Relaxed structures from a DFT study of a C vacancy near the interface of SiO2 on 4H-SiC(11-20)

They can include metastable forms and reference structures, such as a clean host or a free molecule. Learned potentials proposed many of the starting structures, and made any amorphous part.

A periodic cell (C79H4O57Si106, charge +2), relaxed in r2SCAN:
246
Lattice="10.6618 0 0 0 10.0772 0 0.455 0.5969 26.1351" pbc="T T T"
C 8.109 2.127 0.515
Si 2.817 0.178 0.586
C 2.834 2.089 0.567
Si 6.348 7.631 0.646
C 6.416 9.529 0.603
Si 8.118 0.236 0.69
Si 1.037 2.649 0.728
Si 6.334 2.74 0.744
Si 4.579 5.198 0.697
C 4.556 7.088 0.651
C 10.058 7.23 0.733
C 1.106 9.52 0.738
C 0.937 4.543 0.766
C 6.343 4.611 0.797
Si 9.922 5.361 0.761
Si 1.177 7.674 0.863
Si 0.084 0.23 2.114
Si 5.464 0.17 2.149
Si 9.007 2.745 2.123
C 0.132 2.07 2.25
C 5.463 2.053 2.244
Si 3.704 2.683 2.152
C 3.688 4.565 2.229
C 7.278 7.122 2.212
Si 3.74 7.714 2.236
Si 9.049 7.775 2.209
C 3.666 9.619 2.178
C 9.028 9.664 2.234
C 9.033 4.634 2.256
Si 1.916 5.155 2.269
Si 7.247 5.235 2.29
C 1.991 7.053 2.358
Si 2.905 0.214 3.728
C 2.791 2.066 3.729
C 8.134 2.103 3.71
C 6.358 9.628 3.714
Si 8.123 0.217 3.751
Si 1.015 2.69 3.786
Si 6.346 2.7 3.772
C 1.021 4.569 3.808
C 6.353 4.586 3.801
Si 4.583 5.208 3.774
Si 9.906 5.204 3.798
C 4.617 7.11 3.766
C 9.915 7.142 3.776
Si 1.042 7.567 3.827
Si 6.388 7.74 3.757
Si 5.475 0.186 5.279
C 0.131 2.069 5.316
C 5.464 2.073 5.306
Si 3.691 2.697 5.306
Si 8.999 2.711 5.288
C 3.69 4.585 5.309
C 9.022 4.595 5.324
Si 1.918 5.191 5.345
Si 7.238 5.219 5.334
C 7.257 7.117 5.302
Si 3.718 7.724 5.306
Si 9.021 7.735 5.33
C 3.668 9.617 5.281
C 9.015 9.629 5.282
Si 10.728 0.224 5.426
C 1.929 7.118 5.353
Si 2.806 0.188 6.85
C 2.798 2.075 6.831
C 8.127 2.08 6.83
C 4.585 7.113 6.836
Si 6.362 7.734 6.849
C 1.03 9.618 6.838
C 6.346 9.626 6.821
Si 8.117 0.193 6.86
Si 1.029 2.703 6.883
Si 6.347 2.702 6.862
C 1.023 4.588 6.867
C 6.355 4.589 6.86
Si 4.582 5.216 6.864
Si 9.907 5.218 6.872
C 9.914 7.117 6.851
Si 1.023 7.727 6.889
Si 10.78 0.192 8.418
C 5.462 2.076 8.391
C 10.79 2.079 8.402
Si 3.687 2.7 8.392
Si 9.012 2.706 8.397
C 3.692 4.587 8.389
C 9.022 4.591 8.391
Si 1.919 5.217 8.42
Si 7.245 5.22 8.407
C 1.92 7.114 8.398
C 7.249 7.116 8.378
Si 3.698 7.735 8.387
Si 9.021 7.738 8.403
C 3.685 9.624 8.37
C 9.011 9.631 8.377
Si 5.461 10.261 8.39
C 2.789 2.071 9.906
C 8.122 2.078 9.924
C 1.029 4.589 9.945
C 6.361 4.589 9.936
Si 4.586 5.217 9.942
Si 9.916 5.221 9.938
C 4.59 7.11 9.901
C 9.921 7.117 9.922
Si 1.031 7.739 9.947
Si 6.365 7.739 9.928
C 1.015 9.632 9.929
C 6.345 9.629 9.917
Si 2.794 10.257 9.931
Si 8.119 10.262 9.935
Si 1.017 2.704 9.968
Si 6.346 2.701 9.952
C 7.278 7.117 11.446
Si 3.703 7.725 11.444
C 5.447 2.079 11.485
C 10.775 2.093 11.514
Si 3.671 2.693 11.451
Si 9.004 2.705 11.477
C 3.696 4.575 11.466
C 9.034 4.592 11.461
Si 1.931 5.222 11.495
Si 7.257 5.22 11.48
C 1.928 7.116 11.464
Si 9.048 7.747 11.476
C 3.677 9.615 11.458
C 9.006 9.634 11.458
Si 5.442 10.265 11.471
Si 10.78 10.272 11.491
C 2.737 2.048 12.922
C 4.647 7.049 12.906
C 8.086 2.061 12.999
C 6.378 4.583 13.026
Si 4.597 5.171 13.022
Si 9.95 5.244 12.988
C 9.952 7.127 13.01
Si 1.071 7.755 13.028
Si 6.382 7.751 12.969
C 0.998 9.632 13.015
C 6.304 9.642 12.995
Si 2.764 10.246 13.005
Si 8.082 10.241 13.003
Si 1.02 2.738 13.079
Si 6.333 2.701 13.054
C 1.08 4.634 13.057
Si 3.855 7.692 14.413
Si 3.568 2.605 14.456
Si 8.975 2.744 14.456
C 9.036 4.623 14.489
Si 7.287 5.312 14.513
C 2.073 7.218 14.54
C 7.26 7.172 14.51
Si 9.018 7.715 14.546
C 3.72 9.534 14.492
C 8.987 9.57 14.477
Si 10.696 10.23 14.529
C 10.721 2.049 14.597
C 5.357 2.051 14.577
C 3.723 4.509 14.6
Si 1.992 5.339 14.618
Si 5.447 10.233 14.599
H 8.494 9.949 15.382
H 2.861 2.085 15.641
O 4.756 7.268 15.742
O 0.958 5.064 15.839
O 3.059 9.487 15.816
O 6.2 9.473 15.847
O 5.464 2.704 15.89
O 6.433 5.016 15.871
Si 10.014 5.323 15.936
O 9.701 6.934 15.864
O 0.56 9.474 15.875
O 8.447 2.346 15.971
O 0.335 2.442 16.001
Si 4.985 4.297 16.009
Si 6.292 7.825 15.989
Si 1.783 8.415 15.978
Si 9.679 2.809 16.956
O 9.594 4.429 17.233
O 4.347 4.626 17.441
O 6.937 7.484 17.44
O 1.661 7.604 17.356
O 9.683 2.057 18.349
Si 7.166 8.131 18.922
Si 4.554 4.262 18.994
Si 1.738 7.779 18.958
O 8.614 8.875 18.968
O 5.857 9.066 19.148
O 3.324 7.989 19.227
O 4.062 2.764 19.261
O 6.12 4.344 19.368
O 0.645 8.914 19.362
O 3.657 10.394 19.628
O 1.391 6.462 19.846
Si 9.31 2.099 19.917
O 3.717 5.254 19.929
Si 4.404 9.008 19.85
Si 9.843 9.204 19.993
O 7.757 2.44 20.149
Si 3.304 1.737 20.219
O 1.722 2.042 20.22
O 7.202 7.099 20.164
O 9.692 0.652 20.479
Si 6.885 3.697 20.638
O 10.152 3.196 20.75
Si 2.446 5.693 20.813
Si 0.984 2.986 21.299
O 7.758 4.858 21.331
O 9.722 8.384 21.379
O 4.612 8.641 21.415
O 1.706 4.419 21.462
Si 7.183 6.339 21.587
O 3.716 1.787 21.785
O 5.827 3.247 21.758
O 3.021 6.607 22.032
O 5.666 6.337 22.172
Si 4.421 7.353 22.366
Si 5.001 2.205 22.638
O 1.017 2.279 22.78
O 8.111 6.983 22.757
Si 8.989 8.334 22.8
O 5.891 0.914 22.982
O 8.001 9.564 23.148
Si 7.188 0.656 23.894
O 8.084 2.014 23.928
O 4.432 7.88 23.904
O 4.544 2.891 24.028
O 10.05 3.779 24.049
O 10.139 8.268 23.959
Si 0.862 3.122 24.137
O 2.219 4.021 24.351
O 7.59 4.559 24.426
Si 8.646 3.306 24.71
Si 3.65 3.675 25.086
Si 3.977 8.35 25.353
Si 10.304 8.971 25.383
O 6.489 10.486 25.381
O 4.32 5.101 25.523
Si 7.772 5.806 25.472
O 7.456 7.432 25.459
O 0.979 9.948 25.528
O 3.884 9.992 25.472
O 9.17 10.117 25.538
O 0.761 2.446 25.627
H 6.019 2.885 25.722
O 9.38 5.666 25.666
O 2.488 7.745 25.703
H 1.919 5.531 26.027

A periodic cell (C79H4O57Si106, charge +1, net moment 1 μB), relaxed in r2SCAN:
246
Lattice="10.6618 0 0 0 10.0772 0 0.455 0.5969 26.1351" pbc="T T T"
C 8.105 2.116 0.518
C 2.826 2.089 0.578
C 4.562 7.083 0.631
Si 1.081 7.538 0.647
Si 6.361 7.614 0.641
C 6.465 9.508 0.584
Si 2.887 0.232 0.673
Si 8.168 0.226 0.687
Si 1.004 2.599 0.736
C 0.897 4.489 0.745
Si 4.569 5.186 0.694
C 9.966 7.096 0.732
Si 6.328 2.721 0.754
C 6.326 4.591 0.793
Si 9.862 5.263 0.779
Si 5.486 0.155 2.147
Si 8.996 2.721 2.14
C 5.46 2.044 2.247
Si 3.699 2.691 2.194
C 3.663 4.578 2.213
Si 1.883 5.188 2.229
C 1.926 7.129 2.232
C 7.264 7.103 2.21
Si 3.708 7.716 2.207
Si 9.047 7.737 2.225
C 3.689 9.62 2.196
C 9.07 9.642 2.201
Si 0.139 0.237 2.348
C 0.118 2.074 2.258
C 9.001 4.591 2.276
Si 7.232 5.217 2.295
C 2.798 2.072 3.733
C 8.133 2.075 3.715
C 4.589 7.108 3.742
Si 6.371 7.728 3.749
C 6.372 9.613 3.707
Si 2.821 0.182 3.763
Si 8.146 0.188 3.756
Si 1.026 2.71 3.793
Si 6.351 2.684 3.78
C 1.019 4.593 3.783
C 6.337 4.574 3.798
Si 4.566 5.208 3.77
Si 9.901 5.214 3.798
C 9.912 7.114 3.77
Si 1.026 7.725 3.78
C 1.051 9.613 3.787
Si 0.136 0.182 5.331
Si 5.479 0.174 5.284
C 0.136 2.074 5.312
C 5.468 2.065 5.308
Si 3.692 2.694 5.296
Si 9.018 2.698 5.291
C 3.686 4.582 5.303
C 9.016 4.584 5.319
Si 1.915 5.216 5.324
Si 7.238 5.212 5.327
C 1.922 7.11 5.303
C 7.248 7.109 5.292
Si 3.699 7.731 5.295
Si 9.023 7.734 5.311
C 3.704 9.621 5.285
C 9.024 9.627 5.293
Si 2.81 0.176 6.84
Si 8.134 0.178 6.843
C 2.802 2.07 6.827
C 8.133 2.072 6.829
Si 4.581 5.213 6.849
C 4.585 7.108 6.825
C 9.916 7.112 6.84
Si 6.362 7.732 6.838
C 1.032 9.622 6.848
C 6.36 9.621 6.823
Si 1.025 2.698 6.862
Si 6.355 2.693 6.855
C 1.027 4.586 6.854
C 6.356 4.582 6.856
Si 9.911 5.215 6.857
Si 1.031 7.732 6.851
C 5.467 2.07 8.387
C 10.796 2.074 8.397
Si 3.689 2.693 8.377
Si 9.02 2.697 8.385
C 3.695 4.581 8.381
C 9.026 4.585 8.384
Si 1.92 5.215 8.398
Si 7.25 5.215 8.394
C 1.923 7.111 8.38
C 7.254 7.11 8.37
Si 3.7 7.731 8.371
Si 9.03 7.736 8.385
C 3.693 9.62 8.371
C 9.022 9.625 8.374
Si 5.469 10.252 8.378
Si 10.798 10.257 8.396
C 2.796 2.065 9.901
C 8.128 2.072 9.919
Si 6.352 2.694 9.939
C 1.036 4.585 9.935
C 6.366 4.583 9.928
Si 4.59 5.211 9.926
Si 9.923 5.216 9.922
C 4.596 7.104 9.892
C 9.928 7.111 9.913
Si 1.038 7.737 9.927
Si 6.372 7.734 9.913
C 1.021 9.628 9.928
C 6.354 9.624 9.913
Si 2.8 10.25 9.92
Si 8.131 10.254 9.92
Si 1.022 2.697 9.951
Si 3.677 2.687 11.439
C 7.286 7.112 11.438
Si 3.711 7.72 11.43
C 5.453 2.074 11.48
C 10.782 2.088 11.509
Si 9.012 2.699 11.464
C 3.704 4.569 11.458
C 9.042 4.587 11.452
Si 1.937 5.217 11.477
Si 7.264 5.215 11.465
C 1.936 7.111 11.453
Si 9.057 7.742 11.459
C 3.686 9.61 11.454
C 9.015 9.629 11.452
Si 5.451 10.259 11.459
Si 10.791 10.265 11.479
C 2.745 2.042 12.917
C 4.656 7.044 12.899
C 8.093 2.055 12.993
Si 6.34 2.696 13.042
C 1.089 4.629 13.048
C 6.386 4.578 13.018
Si 4.605 5.167 13.008
Si 9.958 5.239 12.972
C 9.961 7.121 13
Si 6.391 7.747 12.955
Si 1.081 7.751 13.012
C 1.007 9.627 13.011
C 6.313 9.638 12.99
Si 2.774 10.24 12.995
Si 8.092 10.235 12.99
Si 1.028 2.732 13.067
Si 3.576 2.601 14.446
Si 8.982 2.739 14.444
Si 3.867 7.686 14.404
C 9.046 4.618 14.478
Si 7.297 5.308 14.498
C 2.083 7.213 14.532
C 7.271 7.168 14.5
Si 9.03 7.71 14.53
C 3.73 9.528 14.487
C 8.997 9.566 14.469
Si 10.706 10.225 14.519
C 5.365 2.047 14.572
C 10.727 2.044 14.59
C 3.732 4.506 14.593
Si 2 5.333 14.603
Si 5.458 10.228 14.589
H 8.503 9.942 15.374
H 2.873 2.086 15.636
O 4.771 7.265 15.738
O 0.968 5.059 15.829
O 3.069 9.48 15.814
O 6.211 9.47 15.842
O 5.474 2.703 15.886
O 6.447 5.014 15.862
Si 10.023 5.32 15.919
O 9.712 6.931 15.853
O 0.568 9.471 15.87
O 8.451 2.347 15.963
O 0.34 2.436 16
Si 4.997 4.297 15.994
Si 6.308 7.822 15.978
Si 1.79 8.41 15.965
Si 9.682 2.811 16.945
O 9.604 4.431 17.223
O 1.664 7.602 17.349
O 4.375 4.639 17.435
O 6.964 7.487 17.432
O 9.671 2.068 18.345
Si 1.762 7.784 18.947
Si 7.198 8.129 18.915
Si 4.583 4.279 18.986
O 8.648 8.868 18.98
O 5.893 9.073 19.134
O 3.351 8.008 19.193
O 4.058 2.793 19.257
O 6.149 4.33 19.365
O 0.676 8.919 19.368
O 3.7 10.413 19.591
O 1.433 6.472 19.85
Si 4.433 9.021 19.82
Si 9.328 2.112 19.917
O 3.772 5.289 19.927
Si 9.876 9.212 20.004
Si 3.32 1.742 20.2
O 1.735 2.028 20.204
O 7.778 2.441 20.186
O 7.224 7.1 20.16
O 9.722 0.665 20.472
O 10.185 3.213 20.733
Si 6.898 3.7 20.655
Si 2.492 5.701 20.812
Si 1.014 2.985 21.286
O 7.768 4.866 21.339
O 1.761 4.407 21.436
O 9.77 8.413 21.402
O 4.627 8.655 21.384
Si 7.218 6.356 21.594
O 3.73 1.781 21.765
O 5.826 3.259 21.767
O 3.059 6.614 22.037
O 5.704 6.377 22.189
Si 4.45 7.386 22.363
Si 5.006 2.199 22.635
O 8.169 6.987 22.748
O 1.036 2.264 22.758
Si 9.034 8.349 22.825
O 5.896 0.902 22.958
O 8.018 9.558 23.159
Si 7.182 0.646 23.892
O 8.064 2.006 23.937
O 4.461 7.968 23.88
O 4.527 2.855 24.03
O 10.181 8.296 23.987
Si 0.867 3.07 24.14
O 10.054 3.716 24.055
O 2.211 3.992 24.343
O 7.568 4.531 24.407
Si 8.638 3.291 24.732
Si 3.64 3.659 25.085
Si 3.962 8.297 25.357
O 6.468 10.434 25.36
O 4.321 5.078 25.51
Si 7.751 5.769 25.47
O 7.468 7.401 25.451
Si 10.309 8.928 25.46
O 9.315 10.198 25.516
O 0.806 2.342 25.606
O 2.524 7.544 25.61
O 3.695 9.935 25.559
H 6.015 2.857 25.731
O 9.352 5.558 25.656
H 1.842 5.474 25.986
O 1.106 9.566 25.986

A periodic cell (C79H4O57Si106, charge -1, net moment 1 μB), relaxed in r2SCAN:
246
Lattice="10.6618 0 0 0 10.0772 0 0.455 0.5969 26.1351" pbc="T T T"
C 8.152 2.139 0.528
C 2.849 2.074 0.603
C 4.641 7.071 0.645
C 6.576 9.519 0.583
Si 8.255 0.233 0.689
Si 4.619 5.188 0.708
Si 6.42 7.635 0.662
Si 2.87 0.17 0.779
Si 1.031 2.601 0.795
Si 6.376 2.737 0.77
C 0.953 4.504 0.78
C 6.386 4.606 0.817
Si 9.973 5.384 0.827
C 10.067 7.24 0.819
Si 1.174 7.95 0.872
C 1.496 9.667 1.904
Si 5.628 0.148 2.143
C 3.97 9.574 2.143
C 5.511 2.039 2.25
Si 3.726 2.655 2.182
Si 9.02 2.783 2.159
C 3.725 4.538 2.231
C 7.301 7.127 2.246
Si 3.791 7.688 2.228
C 0.086 2.145 2.302
C 9.04 4.655 2.293
Si 1.951 5.18 2.258
Si 7.273 5.248 2.32
C 2.033 7.032 2.336
Si 9.079 7.799 2.263
C 9.026 9.687 2.275
Si 0.05 0.323 2.617
Si 2.793 10.124 3.465
C 2.77 1.993 3.699
C 8.139 2.1 3.738
Si 8.119 0.204 3.789
Si 1.019 2.719 3.804
Si 6.364 2.688 3.782
C 1.049 4.588 3.817
C 6.367 4.574 3.818
Si 4.595 5.187 3.776
Si 9.94 5.236 3.817
C 4.642 7.077 3.783
C 9.959 7.151 3.81
Si 1.13 7.655 3.823
Si 6.398 7.733 3.773
C 6.395 9.614 3.752
Si 5.426 0.157 5.243
Si 10.741 0.201 5.173
C 3.626 9.588 5.206
C 5.455 2.048 5.303
C 0.122 2.103 5.34
Si 3.67 2.639 5.261
Si 9.019 2.714 5.298
C 3.694 4.538 5.304
C 9.028 4.598 5.338
Si 1.932 5.186 5.342
Si 7.253 5.215 5.335
C 7.271 7.106 5.319
Si 3.708 7.709 5.291
Si 9.039 7.75 5.327
C 8.981 9.631 5.325
C 1.953 7.06 5.379
Si 2.769 0.154 6.768
Si 8.1 0.176 6.835
C 2.785 2.05 6.819
C 8.114 2.071 6.838
Si 6.337 2.681 6.841
Si 4.577 5.191 6.838
C 4.588 7.089 6.836
Si 1.03 7.732 6.85
Si 6.356 7.726 6.836
C 0.997 9.619 6.776
C 6.315 9.614 6.819
Si 1.01 2.688 6.861
C 1.026 4.573 6.879
C 6.353 4.571 6.863
Si 9.916 5.215 6.863
C 9.919 7.109 6.864
C 3.662 9.61 8.342
Si 10.775 10.248 8.34
C 5.447 2.06 8.387
C 10.778 2.062 8.402
Si 3.67 2.678 8.356
Si 9.004 2.69 8.378
C 3.684 4.569 8.384
C 9.017 4.578 8.394
Si 1.912 5.21 8.397
Si 7.241 5.206 8.389
C 1.913 7.108 8.397
C 7.246 7.102 8.38
Si 3.689 7.722 8.358
Si 9.02 7.731 8.383
C 8.995 9.619 8.375
Si 5.437 10.242 8.357
C 2.777 2.055 9.895
C 8.109 2.065 9.924
Si 1.003 2.686 9.94
Si 6.333 2.685 9.928
C 1.022 4.576 9.942
C 6.352 4.574 9.933
Si 4.576 5.201 9.916
Si 9.909 5.209 9.92
C 4.582 7.096 9.894
C 9.914 7.104 9.924
Si 1.024 7.731 9.921
Si 6.356 7.727 9.906
C 0.996 9.621 9.905
C 6.33 9.617 9.908
Si 2.776 10.238 9.886
Si 8.11 10.247 9.908
Si 3.656 2.677 11.425
C 7.269 7.104 11.442
Si 3.693 7.711 11.419
C 3.663 9.602 11.44
Si 5.43 10.249 11.444
C 5.434 2.065 11.479
C 10.762 2.079 11.51
Si 8.992 2.69 11.459
C 3.686 4.56 11.459
C 9.024 4.578 11.458
Si 1.919 5.209 11.473
Si 7.247 5.206 11.46
C 1.918 7.104 11.458
Si 9.04 7.734 11.455
C 8.993 9.622 11.451
Si 10.77 10.257 11.456
C 2.725 2.034 12.911
C 4.637 7.035 12.898
C 8.073 2.047 12.998
Si 6.319 2.687 13.034
C 6.367 4.57 13.021
Si 4.586 5.157 13.002
Si 9.938 5.23 12.97
C 9.942 7.113 13.006
Si 1.062 7.742 13.007
Si 6.372 7.738 12.95
C 0.986 9.619 13
C 6.292 9.629 12.983
Si 2.753 10.23 12.976
Si 8.072 10.227 12.982
Si 1.006 2.723 13.059
C 1.07 4.621 13.051
Si 3.554 2.593 14.436
Si 8.962 2.729 14.447
Si 3.845 7.679 14.395
C 9.023 4.61 14.483
Si 7.271 5.299 14.499
C 2.063 7.205 14.533
C 7.248 7.16 14.504
Si 9.008 7.702 14.528
C 3.708 9.52 14.473
C 8.975 9.558 14.466
Si 10.686 10.215 14.506
C 5.342 2.038 14.564
C 10.708 2.035 14.589
C 3.712 4.497 14.594
Si 1.979 5.325 14.599
Si 5.435 10.22 14.574
H 8.485 9.937 15.37
H 2.857 2.079 15.63
O 4.745 7.264 15.737
O 0.948 5.056 15.83
O 3.045 9.481 15.802
O 6.184 9.467 15.835
O 5.46 2.69 15.881
O 6.419 5.007 15.866
Si 10.002 5.314 15.917
O 9.687 6.924 15.857
O 0.547 9.462 15.861
O 8.44 2.338 15.974
O 0.327 2.426 16.001
Si 4.973 4.281 15.997
Si 6.282 7.82 15.975
Si 1.772 8.405 15.96
Si 9.674 2.804 16.952
O 9.59 4.426 17.224
O 1.651 7.606 17.35
O 4.344 4.606 17.439
O 6.925 7.491 17.433
O 9.679 2.074 18.359
Si 7.146 8.118 18.928
Si 4.549 4.267 19
Si 1.726 7.779 18.953
O 8.6 8.85 18.997
O 5.845 9.066 19.146
O 3.307 8.018 19.217
O 4.007 2.794 19.293
O 6.119 4.312 19.356
O 0.623 8.901 19.358
O 3.68 10.417 19.616
O 1.4 6.453 19.834
Si 9.318 2.107 19.933
O 3.744 5.302 19.918
Si 4.395 9.018 19.861
Si 9.831 9.188 20.024
O 7.149 7.071 20.149
O 7.767 2.454 20.168
Si 3.302 1.734 20.259
O 1.715 2.001 20.264
O 9.684 0.647 20.468
Si 6.87 3.696 20.657
O 10.17 3.192 20.766
Si 2.462 5.7 20.816
Si 0.996 2.97 21.343
O 7.721 4.874 21.339
O 1.743 4.399 21.43
O 9.743 8.383 21.41
O 4.589 8.651 21.418
Si 7.142 6.355 21.604
O 5.791 3.244 21.746
O 3.736 1.754 21.81
O 3.002 6.63 22.029
O 5.627 6.361 22.185
Si 4.391 7.388 22.418
Si 5.017 2.192 22.68
O 8.077 7.021 22.73
O 1.035 2.268 22.807
Si 9.001 8.339 22.848
O 5.946 0.922 22.973
O 8.049 9.606 23.13
Si 7.239 0.682 23.92
O 8.104 2.057 23.93
O 4.388 7.944 23.925
O 10.111 8.203 24.005
O 4.565 2.872 24.054
O 10.105 3.757 24.086
Si 0.903 3.079 24.206
O 2.263 3.974 24.357
O 7.663 4.586 24.439
Si 8.693 3.316 24.771
Si 3.675 3.64 25.151
Si 3.97 8.345 25.437
Si 10.377 8.928 25.434
O 6.538 10.458 25.374
O 4.367 5.071 25.527
Si 7.838 5.807 25.525
O 7.526 7.427 25.466
O 9.359 10.209 25.495
O 3.771 9.982 25.578
O 0.815 2.361 25.659
H 6.064 2.898 25.737
O 9.443 5.665 25.71
O 1.148 9.596 25.673
O 2.568 7.672 25.861
H 1.923 5.522 26.049

A periodic cell (C79H4O57Si106, charge -1, net moment 1 μB), relaxed in r2SCAN:
246
Lattice="10.6618 0 0 0 10.0772 0 0.455 0.5969 26.1351" pbc="T T T"
C 8.137 2.125 0.538
C 2.838 2.058 0.617
C 6.516 9.512 0.606
Si 8.217 0.216 0.695
Si 4.613 5.168 0.729
C 4.646 7.055 0.656
Si 6.417 7.62 0.679
Si 1.129 7.88 0.69
Si 2.82 0.152 0.759
Si 1.023 2.595 0.792
Si 6.361 2.72 0.791
C 0.945 4.495 0.775
C 6.381 4.588 0.836
Si 9.958 5.364 0.815
C 10.028 7.213 0.766
C 1.242 9.603 1.442
Si 5.536 0.138 2.173
Si 3.704 2.627 2.21
Si 9.028 2.778 2.165
C 3.711 4.523 2.25
Si 1.943 5.192 2.245
Si 3.764 7.677 2.216
C 3.824 9.571 2.21
C 5.488 2.028 2.274
C 0.101 2.132 2.306
C 9.055 4.662 2.307
Si 7.282 5.244 2.329
C 2.021 7.044 2.259
C 7.318 7.123 2.256
Si 9.104 7.804 2.25
C 9.008 9.686 2.267
Si 0.056 0.294 2.578
C 2.757 1.948 3.75
C 8.143 2.107 3.742
Si 2.83 10.01 3.741
Si 8.113 0.208 3.78
Si 1.026 2.723 3.809
Si 6.366 2.691 3.794
C 1.07 4.598 3.815
C 6.374 4.579 3.827
Si 4.599 5.188 3.784
Si 9.982 5.282 3.814
C 4.642 7.084 3.782
C 10.045 7.233 3.799
Si 6.405 7.735 3.774
Si 1.292 7.781 3.777
C 6.378 9.617 3.756
Si 10.727 0.262 5.161
Si 5.489 0.168 5.297
C 0.126 2.136 5.348
C 5.475 2.058 5.325
Si 3.683 2.639 5.286
Si 9.026 2.743 5.297
C 3.712 4.542 5.318
C 9.05 4.632 5.332
Si 1.954 5.207 5.337
Si 7.271 5.232 5.337
C 7.298 7.123 5.316
Si 3.759 7.706 5.329
Si 9.076 7.776 5.314
C 3.747 9.589 5.334
C 8.987 9.655 5.325
C 1.997 7.081 5.367
C 1.025 9.639 6.749
Si 2.809 0.167 6.817
C 2.803 2.06 6.844
C 8.137 2.092 6.845
Si 1.06 7.748 6.833
Si 6.398 7.737 6.848
Si 8.135 0.196 6.851
Si 1.03 2.709 6.868
Si 6.361 2.697 6.856
C 1.048 4.593 6.877
C 6.381 4.583 6.871
Si 4.605 5.195 6.851
Si 9.938 5.236 6.863
C 4.634 7.087 6.86
C 9.947 7.13 6.859
C 6.371 9.626 6.854
Si 0.145 10.264 8.337
C 5.471 2.073 8.4
C 10.802 2.078 8.407
Si 3.692 2.691 8.374
Si 9.028 2.707 8.384
C 3.707 4.58 8.395
C 9.044 4.595 8.398
Si 1.935 5.226 8.398
Si 7.268 5.22 8.397
C 1.939 7.125 8.392
C 7.281 7.115 8.39
Si 3.719 7.731 8.371
Si 9.053 7.747 8.385
C 3.692 9.619 8.377
C 9.033 9.636 8.383
Si 5.468 10.254 8.377
C 2.8 2.067 9.909
C 8.133 2.079 9.929
Si 1.027 2.7 9.947
Si 6.357 2.698 9.938
C 1.046 4.59 9.945
C 6.376 4.587 9.94
Si 4.6 5.213 9.925
Si 9.934 5.223 9.924
C 4.609 7.107 9.905
C 9.942 7.119 9.927
Si 1.051 7.745 9.92
Si 6.384 7.739 9.913
C 1.025 9.635 9.906
C 6.359 9.629 9.923
Si 2.803 10.251 9.909
Si 8.139 10.261 9.915
Si 3.679 2.69 11.436
C 7.294 7.116 11.448
Si 3.718 7.724 11.426
C 5.456 2.077 11.488
C 10.784 2.092 11.514
Si 9.015 2.704 11.464
C 3.709 4.573 11.466
C 9.048 4.592 11.462
Si 1.942 5.222 11.477
Si 7.27 5.219 11.467
C 1.942 7.117 11.46
Si 9.065 7.747 11.459
C 3.688 9.614 11.457
C 9.018 9.634 11.457
Si 5.454 10.262 11.455
Si 10.793 10.27 11.457
C 2.745 2.046 12.92
C 4.659 7.047 12.903
C 8.095 2.059 13.003
Si 6.341 2.699 13.043
C 6.388 4.582 13.027
Si 4.607 5.169 13.008
Si 9.958 5.242 12.976
C 9.963 7.125 13.01
Si 6.394 7.749 12.953
Si 1.082 7.755 13.008
C 1.006 9.631 13.002
C 6.315 9.641 12.992
Si 2.773 10.243 12.988
Si 8.094 10.239 12.988
Si 1.028 2.736 13.064
C 1.09 4.633 13.054
Si 3.574 2.605 14.443
Si 3.86 7.691 14.395
Si 8.982 2.742 14.452
C 9.043 4.622 14.488
Si 7.29 5.309 14.506
C 2.079 7.217 14.533
C 7.268 7.17 14.504
Si 9.028 7.713 14.533
C 3.725 9.532 14.484
C 8.995 9.568 14.471
Si 10.706 10.228 14.507
C 10.728 2.048 14.594
C 5.363 2.051 14.572
C 3.731 4.509 14.596
Si 1.998 5.336 14.601
Si 5.454 10.232 14.581
H 8.506 9.948 15.376
H 2.878 2.091 15.638
O 4.756 7.269 15.732
O 0.967 5.066 15.832
O 3.068 9.482 15.816
O 6.201 9.474 15.839
O 5.473 2.703 15.89
O 6.433 5.017 15.87
Si 10.021 5.323 15.923
O 9.705 6.934 15.862
O 0.57 9.478 15.861
O 8.46 2.349 15.978
O 0.346 2.435 16.007
Si 4.985 4.294 16.002
Si 6.291 7.826 15.965
Si 1.788 8.413 15.963
Si 9.693 2.811 16.959
O 9.611 4.434 17.229
O 1.641 7.608 17.346
O 4.333 4.618 17.434
O 6.917 7.48 17.42
O 9.693 2.077 18.363
Si 7.102 8.115 18.909
Si 4.509 4.259 18.995
Si 1.686 7.765 18.952
O 8.546 8.858 18.985
O 5.796 9.058 19.12
O 3.262 8.007 19.236
O 3.965 2.782 19.269
O 6.078 4.289 19.353
O 0.571 8.875 19.356
O 3.639 10.408 19.626
O 1.354 6.431 19.816
Si 9.302 2.093 19.931
O 3.695 5.282 19.918
Si 4.358 9.009 19.859
Si 9.779 9.171 20.015
O 7.745 2.434 20.135
O 7.085 7.044 20.105
Si 3.264 1.733 20.251
O 1.677 2.005 20.258
O 9.659 0.631 20.466
Si 6.844 3.666 20.64
O 10.132 3.175 20.789
Si 2.414 5.694 20.813
O 7.687 4.857 21.311
Si 0.965 2.963 21.352
O 1.7 4.398 21.441
O 9.645 8.346 21.384
O 4.577 8.637 21.412
Si 7.049 6.318 21.552
O 5.783 3.208 21.74
O 3.697 1.771 21.803
O 2.937 6.649 22.017
O 5.525 6.283 22.103
Si 4.351 7.366 22.396
Si 4.98 2.186 22.679
O 7.91 7.03 22.697
O 1.024 2.252 22.809
Si 8.875 8.31 22.806
O 5.881 0.903 22.991
O 7.993 9.619 23.108
Si 7.182 0.672 23.927
O 8.051 2.043 23.949
O 4.432 7.914 23.907
O 9.936 8.082 23.977
O 4.545 2.877 24.053
O 10.078 3.716 24.084
Si 0.884 3.055 24.21
O 2.242 3.958 24.37
O 7.633 4.571 24.441
Si 8.663 3.3 24.778
Si 3.659 3.631 25.163
O 1.116 9.402 25.348
Si 4 8.312 25.419
Si 10.287 8.855 25.352
O 6.497 10.43 25.384
O 4.36 5.055 25.546
Si 7.82 5.784 25.534
O 7.521 7.406 25.485
O 9.315 10.167 25.508
O 3.794 9.946 25.594
O 0.803 2.34 25.665
O 9.422 5.601 25.715
H 6.046 2.88 25.759
O 2.606 7.593 25.792
H 1.912 5.507 26.041
